Relaxed crystal structures

MgZnTcO4 (Imm2), relaxed in r2SCAN:
{"group": "Imm2", "cell": {"a": 5.745, "b": 6.034, "c": 8.713}, "sites": [["Mg", "4d", 0, 0.2446, 0], ["Zn", "2a", 0, 0, 0.4015], ["Zn", "2b", 0, 0.5, 0.6301], ["Tc", "4c", 0.2762, 0, 0.756], ["O", "4c", 0.2437, 0, 0.9836], ["O", "4c", 0.2723, 0, 0.5273], ["O", "4d", 0, 0.2228, 0.7609], ["O", "4d", 0, 0.2437, 0.2465]]}

BaFeO(BO3) (P-6), relaxed in r2SCAN:
{"group": "P-6", "cell": {"a": 5.192, "c": 3.943}, "sites": [["Ba", "1b", 0, 0, 0.5], ["Fe", "1c", "1/3", "2/3", 0], ["B", "1e", "2/3", "1/3", 0], ["O", "3j", 0.3942, 0.3167, 0], ["O", "1d", "1/3", "2/3", 0.5]]}

SrFeO(BO3) (P-6), relaxed in r2SCAN:
{"group": "P-6", "cell": {"a": 5.05, "c": 3.811}, "sites": [["Sr", "1b", 0, 0, 0.5], ["Fe", "1c", "1/3", "2/3", 0], ["B", "1e", "2/3", "1/3", 0], ["O", "3j", 0.3749, 0.2874, 0], ["O", "1d", "1/3", "2/3", 0.5]]}

SrLaFeO4 (I4mm), relaxed in r2SCAN:
{"group": "I4mm", "cell": {"a": 3.855, "c": 12.725}, "sites": [["Fe", "2a", 0, 0, 0], ["La", "2a", 0, 0, 0.3496], ["Sr", "2a", 0, 0, 0.6331], ["O", "2a", 0, 0, 0.1602], ["O", "2a", 0, 0, 0.8216], ["O", "4b", 0, 0.5, -0.0158]]}

SrFeO(BO3) (P-6), relaxed in r2SCAN+U:
{"group": "P-6", "cell": {"a": 5.043, "c": 3.835}, "sites": [["Sr", "1b", 0, 0, 0.5], ["Fe", "1c", "1/3", "2/3", 0], ["B", "1e", "2/3", "1/3", 0], ["O", "3j", 0.3743, 0.2869, 0], ["O", "1d", "1/3", "2/3", 0.5]]}

LaCuO(BO3) (P-6), relaxed in r2SCAN:
{"group": "P-6", "cell": {"a": 4.981, "c": 3.843}, "sites": [["La", "1b", 0, 0, 0.5], ["Cu", "1c", "1/3", "2/3", 0], ["B", "1e", "2/3", "1/3", 0], ["O", "3j", 0.3627, 0.2594, 0], ["O", "1d", "1/3", "2/3", 0.5]]}

CaFeO(BO3) (Pm), relaxed in r2SCAN:
{"group": "Pm", "cell": {"a": 4.892, "b": 3.665, "c": 4.928, "beta": 117.55}, "sites": [["Ca", "1a", 0, 0, 0], ["Fe", "1b", 0.3388, 0.5, 0.6834], ["B", "1b", 0.6637, 0.5, 0.3424], ["O", "1a", 0.3302, 0, 0.721], ["O", "1b", 0.3588, 0.5, 0.2847], ["O", "1b", 0.7343, 0.5, 0.1054], ["O", "1b", 0.8909, 0.5, 0.6404]]}

CaFeO(BO3) (Cm), relaxed in r2SCAN:
{"group": "Cm", "cell": {"a": 9.81, "b": 7.329, "c": 4.913, "beta": 118.62}, "sites": [["Ca", "2a", 0, 0, 0], ["Ca", "2a", 0.4591, 0, 0.9934], ["Fe", "4b", 0.1389, 0.2559, 0.6583], ["B", "4b", 0.3086, 0.2794, 0.329], ["O", "2a", 0.1669, 0, 0.73], ["O", "2a", 0.585, 0, 0.5912], ["O", "4b", 0.1581, 0.274, 0.0929], ["O", "4b", 0.3365, 0.274, 0.6321], ["O", "4b", 0.4299, 0.2865, 0.2668]]}

CsFeTiO4 (Ima2), relaxed in r2SCAN:
{"group": "Ima2", "cell": {"a": 5.905, "b": 10.338, "c": 8.925}, "sites": [["Cs", "4b", 0.25, 0.6974, 0], ["Fe", "4b", 0.25, 0.0751, 0.2121], ["Ti", "4b", 0.25, 0.0807, 0.8059], ["O", "4a", 0, 0, 0.2929], ["O", "4a", 0, 0, 0.7226], ["O", "4b", 0.25, 0.0624, 1.0024], ["O", "4b", 0.25, 0.2528, 0.2566]]}

CsFeTiO4 (Pmma), relaxed in r2SCAN:
{"group": "Pmma", "cell": {"a": 6.047, "b": 5.876, "c": 8.443}, "sites": [["Cs", "2f", 0.25, 0.5, 0.8528], ["Fe", "2e", 0.25, 0, 0.1204], ["Ti", "2f", 0.25, 0.5, 0.3758], ["O", "2a", 0, 0, 0], ["O", "2d", 0, 0.5, 0.5], ["O", "4k", 0.25, 0.2656, 0.243]]}

CsFeTiO4 (Cc), relaxed in r2SCAN:
{"group": "Cc", "cell": {"a": 10.876, "b": 9.948, "c": 5.789, "beta": 121.86}, "sites": [["Cs", "4a", 0, 0.2177, 0], ["Fe", "4a", 0.1994, 0.4225, 0.715], ["Ti", "4a", 0.3041, 0.084, 0.8239], ["O", "4a", 0.2341, 0.0415, 0.4639], ["O", "4a", 0.2482, 0.247, 0.8609], ["O", "4a", 0.2665, 0.4572, 0.493], ["O", "4a", 0.4951, 0.078, 0.0098]]}

CsFeTiO4 (F-43m), relaxed in r2SCAN:
{"group": "F-43m", "cell": {"a": 8.436}, "sites": [["Cs", "4d", 0.75, 0.75, 0.75], ["Fe", "4a", 0, 0, 0], ["Ti", "4c", 0.25, 0.25, 0.25], ["O", "16e", 0.1263, 0.1263, 0.1263]]}

CsFeSiO4 (Cc), relaxed in r2SCAN:
{"group": "Cc", "cell": {"a": 10.73, "b": 9.603, "c": 5.308, "beta": 117.88}, "sites": [["Cs", "4a", 0, 0.2056, 0], ["Fe", "4a", 0.175, 0.411, 0.6552], ["Si", "4a", 0.3089, 0.0851, 0.832], ["O", "4a", 0.2545, 0.0222, 0.5064], ["O", "4a", 0.2326, 0.2312, 0.8124], ["O", "4a", 0.236, 0.4412, 0.3955], ["O", "4a", 0.4766, 0.0989, -0.0098]]}

CsFeGeO4 (Cc), relaxed in r2SCAN:
{"group": "Cc", "cell": {"a": 10.948, "b": 9.687, "c": 5.506, "beta": 119.28}, "sites": [["Cs", "4a", 0, 0.2141, 0], ["Fe", "4a", 0.1871, 0.4168, 0.6834], ["Ge", "4a", 0.3105, 0.0856, 0.8311], ["O", "4a", 0.2438, 0.0412, 0.4735], ["O", "4a", 0.2405, 0.2409, 0.8561], ["O", "4a", 0.2499, 0.445, 0.4391], ["O", "4a", 0.49, 0.0898, 0.0003]]}

CsFeGeO4 (Cc), relaxed in r2SCAN+U:
{"group": "Cc", "cell": {"a": 10.971, "b": 9.703, "c": 5.519, "beta": 119.32}, "sites": [["Cs", "4a", 0, 0.2132, 0], ["Fe", "4a", 0.1871, 0.416, 0.6824], ["Ge", "4a", 0.3107, 0.0855, 0.832], ["O", "4a", 0.2446, 0.0408, 0.4754], ["O", "4a", 0.24, 0.2401, 0.8557], ["O", "4a", 0.2499, 0.4431, 0.4358], ["O", "4a", 0.4897, 0.0905, 0.0014]]}

CsFeGeO4 (C2), relaxed in r2SCAN:
{"group": "C2", "cell": {"a": 13.312, "b": 5.644, "c": 9.435, "beta": 133.9}, "sites": [["Cs", "4c", 0.0359, 0, 0.2922], ["Fe", "4c", 0.1688, 0.4876, 0.7303], ["Ge", "4c", 0.1631, 0.49, 0.104], ["O", "2a", 0, 0.3749, 0], ["O", "2b", 0, 0.3975, 0.5], ["O", "4c", 0.1602, 0.4878, 0.9174], ["O", "4c", 0.1911, 0.7752, 0.1964], ["O", "4c", 0.2126, 0.7939, 0.7066]]}

CsFeGeO4 (P63), relaxed in r2SCAN:
{"group": "P6_3", "cell": {"a": 5.582, "c": 9.41}, "sites": [["Cs", "2a", 0, 0, 0.25], ["Fe", "2b", "1/3", "2/3", 0.0608], ["Ge", "2b", "1/3", "2/3", 0.4444], ["O", "2b", "1/3", "2/3", 0.2584], ["O", "6c", 0.616, 0.0132, 1.0022]]}
